Relaxed surfaces of In12S3P10 (Cc)

Miller indices refer to the conventional cell with roughly a = 7.2 Å, b = 53.7 Å, c = 7.2 Å, beta = 109.5°. A slab's termination, or an adsorbate's site, needn't be the most stable one. Unless it was free, the lattice is the bulk crystal's, which may come from another functional.

A (010) slab (24 In, 20 P and 6 S atoms), relaxed in r2SCAN+rVV10:
50
Lattice="7.1517 0 0 2.3665 6.7637 0 0 0 39.4037" pbc="T T F"
S 7.22 2.539 7.224
S 4.765 5.985 7.227
In 5.178 3.682 7.656
P 3.573 2.539 9.241
In 8.326 3.396 9.217
S 8.343 5.934 9.234
In 5.943 6.755 9.216
P 7.133 2.527 11.318
P 4.741 5.906 11.318
In 9.492 6.746 11.318
In 4.728 3.36 11.377
In 8.294 3.354 13.423
P 8.304 5.898 13.408
In 5.903 6.734 13.422
P 3.539 2.512 13.45
P 7.121 2.515 15.521
In 4.728 3.36 15.535
P 4.727 5.899 15.52
In 9.482 6.738 15.506
P 3.544 2.516 17.622
In 8.301 3.358 17.611
P 8.304 5.898 17.6
In 5.909 6.74 17.61
P 7.12 2.516 19.702
In 4.726 3.358 19.712
P 4.728 5.898 19.701
In 9.485 6.74 19.692
P 3.544 2.516 21.803
In 8.301 3.358 21.793
P 8.303 5.898 21.782
In 5.909 6.74 21.792
P 7.12 2.517 23.884
In 4.723 3.356 23.898
P 4.728 5.897 23.883
In 9.487 6.741 23.869
P 3.545 2.516 25.995
In 8.296 3.352 25.981
P 8.299 5.894 25.953
In 5.901 6.736 25.98
In 9.487 6.742 28.027
P 7.134 2.524 28.086
In 4.733 3.364 28.086
P 4.74 5.909 28.086
In 3.567 0.014 30.186
S 3.584 2.552 30.17
In 1.184 3.373 30.188
P 8.332 5.921 30.163
In 0.419 0.3 31.748
S 7.158 2.603 32.176
S 4.827 5.921 32.18
